Relaxed crystal structures

BaMgSe2 (Cmcm), relaxed in r2SCAN+rVV10:
{"group": "Cmcm", "cell": {"a": 4.306, "b": 14.663, "c": 7.44}, "sites": [["Ba", "4c", 0, 0.3818, 0.25], ["Mg", "4c", 0, 0.1177, 0.25], ["Se", "4a", 0, 0, 0], ["Se", "4c", 0, 0.7117, 0.25]]}
